Relaxed structures: P42/mcm AgTaF6(001) on Fm-3m PbTe(100)

4 cells of AgTaF6(001) on 5 of PbTe(100), with [010] along [01-3]; the film is strained by +3.9% and +3.9% in the plane and −4.6% along its normal. The learned potential PET-MAD placed the film on the substrate, for up to three pairs of terminations. DFT then relaxed up to 6 Å on each side of the interface, with the rest of the substrate held and the rest of the film rigid, and the same atoms of each slab alone.

The interface (16 Ag, 96 F, 35 Pb, 16 Ta and 35 Te atoms), relaxed in r2SCAN+rVV10:
198
Lattice="4.6017 9.2034 0 -9.2034 4.6017 0 0 0 51.84" pbc="T T F"
Te -2.306 2.303 6.743
Te -6.907 6.905 6.743
Te -2.306 6.905 6.743
Te 2.296 6.905 6.743
Te -2.306 11.506 6.743
Pb -0.006 0.011 6.893
Pb -4.607 4.613 6.893
Pb -0.006 4.613 6.893
Pb -4.607 9.214 6.893
Pb -0.006 9.214 6.893
Pb -2.298 2.302 9.865
Pb -6.9 6.903 9.865
Pb -2.298 6.903 9.865
Pb 2.304 6.903 9.865
Pb -2.298 11.505 9.865
Te -4.602 4.597 9.964
Te 0 4.597 9.964
Te -4.602 9.199 9.964
Te 0 9.199 9.964
Te -4.602 13.801 9.964
Pb 0 0 13.258
Te -2.301 2.301 13.258
Pb -4.602 4.602 13.258
Pb 0 4.602 13.258
Te -6.902 6.902 13.258
Te -2.301 6.902 13.258
Te 2.301 6.902 13.258
Pb -4.602 9.203 13.258
Pb 0 9.203 13.258
Te -2.301 11.504 13.258
Te 0 0 16.512
Pb -2.301 2.301 16.512
Te -4.602 4.602 16.512
Te 0 4.602 16.512
Pb -6.902 6.902 16.512
Pb -2.301 6.902 16.512
Pb 2.301 6.902 16.512
Te -4.602 9.203 16.512
Te 0 9.203 16.512
Pb -2.301 11.504 16.512
Pb 0 0 19.765
Te -2.301 2.301 19.765
Pb -4.602 4.602 19.765
Pb 0 4.602 19.765
Te -6.902 6.902 19.765
Te -2.301 6.902 19.765
Te 2.301 6.902 19.765
Pb -4.602 9.203 19.765
Pb 0 9.203 19.765
Te -2.301 11.504 19.765
Pb -2.299 2.305 22.912
Te -0.014 0.008 23.025
Te -4.586 4.602 23.027
Te 0.001 4.583 23.028
Te 0.002 9.232 23.031
Pb -6.885 6.895 23.131
Pb -2.282 6.941 23.109
Pb 2.285 6.873 23.11
Pb -2.315 11.52 23.134
Te -4.601 9.208 23.184
Pb -4.42 4.679 26.123
Pb 4.424 9.131 26.121
Te -2.3 2.307 26.2
Pb -0.004 4.613 26.182
Te -2.237 6.944 26.215
Te 2.24 6.873 26.218
Pb 0.009 9.2 26.186
Te -6.861 6.89 26.299
Te -2.34 11.535 26.3
Pb -4.596 9.207 26.405
Ag -6.902 4.619 28.051
Ag -2.286 2.331 28.838
F -3.303 4.816 28.805
F 3.317 9.043 28.796
F 0.19 4.537 28.901
F -0.163 9.328 28.909
F -4.135 7.292 28.978
F -5.067 11.168 28.992
F 0.719 1.965 29.115
F -5.295 2.703 29.1
F -6.589 8.534 29.878
F -2.594 9.948 29.86
F -5.566 5.36 30.201
F -3.622 13.106 30.191
Ta 0.866 3.436 30.312
Ta -3.726 5.979 30.274
Ta 3.738 7.893 30.276
Ta -0.848 10.441 30.306
F -1.938 6.555 30.475
F 1.947 7.328 30.488
F -0.999 3.027 30.751
F 1.013 10.852 30.755
F -3.369 4.502 31.427
F 3.389 9.385 31.411
F 0.675 4.862 31.564
F -7.702 6.788 31.602
F -0.673 9.024 31.57
F -1.49 11.699 31.585
F -4.271 7.18 31.662
F -4.919 11.308 31.675
Ag -6.894 4.638 32.442
Ag 0.009 6.944 32.535
Ag -2.293 2.342 32.728
Ag -4.592 9.24 32.788
F -2.218 6.286 33.423
F 2.228 7.624 33.424
F -0.135 3.022 33.487
F -4.759 5.285 33.524
F -6.796 8.602 33.452
F -2.399 9.909 33.455
F 0.143 10.885 33.483
F -4.434 13.224 33.522
Ta 1.157 3.5 34.799
F -2.736 4.014 34.797
F 0.448 5.286 34.804
Ta -3.444 5.801 34.799
F -7.338 6.315 34.797
F -4.153 7.587 34.804
Ta 3.458 8.101 34.799
F -0.435 8.616 34.797
F 2.749 9.888 34.804
Ta -1.143 10.402 34.799
F -5.037 10.917 34.797
F -1.852 12.189 34.804
F -0.139 2.979 36.102
F -4.741 5.28 36.102
F -2.145 6.321 36.1
F 2.162 7.581 36.102
F -6.747 8.622 36.1
F -2.44 9.882 36.102
F 0.156 10.922 36.1
F -4.446 13.223 36.1
Ag -2.292 2.351 37.012
Ag -6.894 4.652 37.012
Ag 0.009 6.953 37.012
Ag -4.593 9.254 37.012
F -2.923 4.511 37.911
F 0.642 4.792 37.91
F -7.525 6.812 37.911
F -3.96 7.093 37.91
F -0.622 9.113 37.911
F 2.942 9.394 37.91
F -5.224 11.413 37.911
F -1.659 11.695 37.91
F -0.625 2.791 39.224
Ta 1.16 3.501 39.222
F -5.227 5.091 39.224
Ta -3.442 5.802 39.222
F -1.657 6.51 39.218
F 1.676 7.392 39.224
Ta 3.461 8.103 39.222
F -6.259 8.81 39.218
F -2.926 9.693 39.224
Ta -1.141 10.404 39.222
F 0.644 11.111 39.218
F -3.958 13.412 39.218
F -2.924 4.513 40.537
F 0.639 4.792 40.532
F -7.526 6.814 40.537
F -3.963 7.093 40.532
F -0.623 9.115 40.537
F 2.94 9.393 40.532
F -5.225 11.416 40.537
F -1.662 11.694 40.532
Ag -2.301 2.349 41.436
Ag -6.903 4.65 41.436
Ag -0.005 6.949 41.352
Ag -4.606 9.249 41.352
F -0.065 2.758 42.409
F -4.667 5.059 42.409
F 0.07 11.152 42.411
F -4.532 13.453 42.411
F -2.014 6.21 42.47
F 2.012 7.696 42.464
F -6.616 8.511 42.47
F -2.589 9.997 42.464
F -2.57 3.851 43.548
F -7.172 6.152 43.548
F -0.531 8.851 43.537
F -5.133 11.152 43.537
F 0.526 5.048 43.553
F -4.076 7.349 43.553
F 2.574 10.052 43.552
F -2.028 12.352 43.552
Ta 1.236 3.251 43.698
Ta -3.366 5.552 43.698
Ta 3.366 8.348 43.692
Ta -1.236 10.649 43.692
Ag 0 6.956 44.775
Ag -4.602 9.257 44.775
F 0.086 2.841 45.103
F -4.515 5.142 45.103
F -2.121 6.157 45.065
F 2.123 7.74 45.061
F -6.723 8.458 45.065
F -2.478 10.041 45.061
F -0.087 11.046 45.101
F -4.688 13.347 45.101

The strained slab of P42/mcm AgTaF6(001) alone (16 Ag, 96 F and 16 Ta atoms), relaxed in r2SCAN+rVV10:
128
Lattice="4.6017 9.2034 0 -9.2034 4.6017 0 0 0 30.24" pbc="T T F"
F -0.759 9.362 7.028
F -5.336 11.667 7.036
F -2.813 4.618 7.074
F 0.676 4.64 7.077
F -7.414 6.922 7.074
F -3.905 6.949 7.073
F 2.744 9.383 7.09
F -1.88 11.682 7.087
Ag -2.313 2.404 7.33
Ag -6.925 4.705 7.312
Ta -1.371 10.398 8.449
Ta 1.321 3.585 8.469
Ta -3.282 5.883 8.467
Ta 3.242 8.097 8.455
F -1.554 6.624 8.58
F 1.523 7.334 8.566
F -6.157 8.936 8.567
F -3.09 9.634 8.574
F 0.345 11.276 8.626
F -4.245 13.576 8.645
F -0.399 2.713 8.672
F -5.008 5.022 8.655
F -2.671 4.485 9.661
F -7.257 6.795 9.662
F -0.723 9.136 9.71
F 2.624 9.46 9.685
F -5.323 11.435 9.719
F -1.979 11.761 9.684
F 0.708 4.833 9.762
F -3.899 7.131 9.759
Ag -0.004 6.998 10.687
Ag -4.606 9.294 10.689
Ag -2.3 2.379 10.774
Ag -6.903 4.682 10.77
F -0.076 2.972 11.573
F -4.68 5.273 11.574
F -2.155 6.316 11.611
F 2.171 7.592 11.616
F -6.756 8.618 11.613
F -2.43 9.892 11.616
F 0.091 10.939 11.568
F -4.511 13.241 11.569
Ta 1.16 3.504 12.92
F -2.733 4.019 12.917
F 0.451 5.291 12.925
Ta -3.441 5.805 12.92
F -7.335 6.32 12.917
F -4.15 7.592 12.925
Ta 3.461 8.106 12.92
F -0.433 8.621 12.917
F 2.752 9.893 12.925
Ta -1.14 10.407 12.92
F -5.034 10.922 12.917
F -1.85 12.194 12.925
F -0.136 2.984 14.223
F -4.738 5.285 14.223
F -2.142 6.325 14.221
F 2.164 7.586 14.223
F -6.744 8.626 14.221
F -2.437 9.886 14.223
F 0.159 10.927 14.221
F -4.443 13.228 14.221
Ag -2.289 2.356 15.133
Ag -6.891 4.657 15.133
Ag 0.012 6.957 15.133
Ag -4.59 9.258 15.133
F -2.92 4.516 16.032
F 0.644 4.797 16.031
F -7.522 6.816 16.032
F -3.957 7.098 16.031
F -0.62 9.117 16.032
F 2.945 9.399 16.031
F -5.221 11.418 16.032
F -1.656 11.699 16.031
F -0.622 2.795 17.344
Ta 1.163 3.506 17.343
F -5.224 5.096 17.344
Ta -3.439 5.807 17.343
F -1.654 6.514 17.339
F 1.679 7.397 17.344
Ta 3.463 8.107 17.343
F -6.256 8.815 17.339
F -2.923 9.698 17.344
Ta -1.138 10.408 17.343
F 0.646 11.116 17.339
F -3.955 13.417 17.339
F -2.922 4.518 18.657
F 0.642 4.796 18.653
F -7.523 6.819 18.657
F -3.96 7.097 18.653
F -0.621 9.12 18.657
F 2.942 9.398 18.653
F -5.222 11.421 18.657
F -1.659 11.699 18.653
Ag -0.002 6.953 19.473
Ag -4.603 9.254 19.473
Ag -2.299 2.354 19.556
Ag -6.9 4.655 19.556
F -0.063 2.762 20.529
F -4.664 5.063 20.529
F 0.073 11.157 20.532
F -4.529 13.458 20.532
F -2.012 6.215 20.591
F 2.015 7.701 20.585
F -6.613 8.516 20.591
F -2.587 10.002 20.585
F -2.567 3.856 21.669
F 0.529 5.053 21.674
F -7.169 6.157 21.669
F -4.073 7.354 21.674
F -0.528 8.856 21.658
F 2.576 10.056 21.673
F -5.13 11.157 21.658
F -2.025 12.357 21.673
Ta 1.239 3.256 21.818
Ta -3.363 5.557 21.818
Ta 3.369 8.353 21.813
Ta -1.233 10.653 21.813
Ag 0.003 6.96 22.895
Ag -4.599 9.261 22.895
F 0.089 2.846 23.224
F -4.513 5.147 23.224
F -2.118 6.162 23.186
F 2.126 7.745 23.182
F -6.72 8.463 23.186
F -2.476 10.046 23.182
F -0.084 11.051 23.222
F -4.686 13.352 23.222
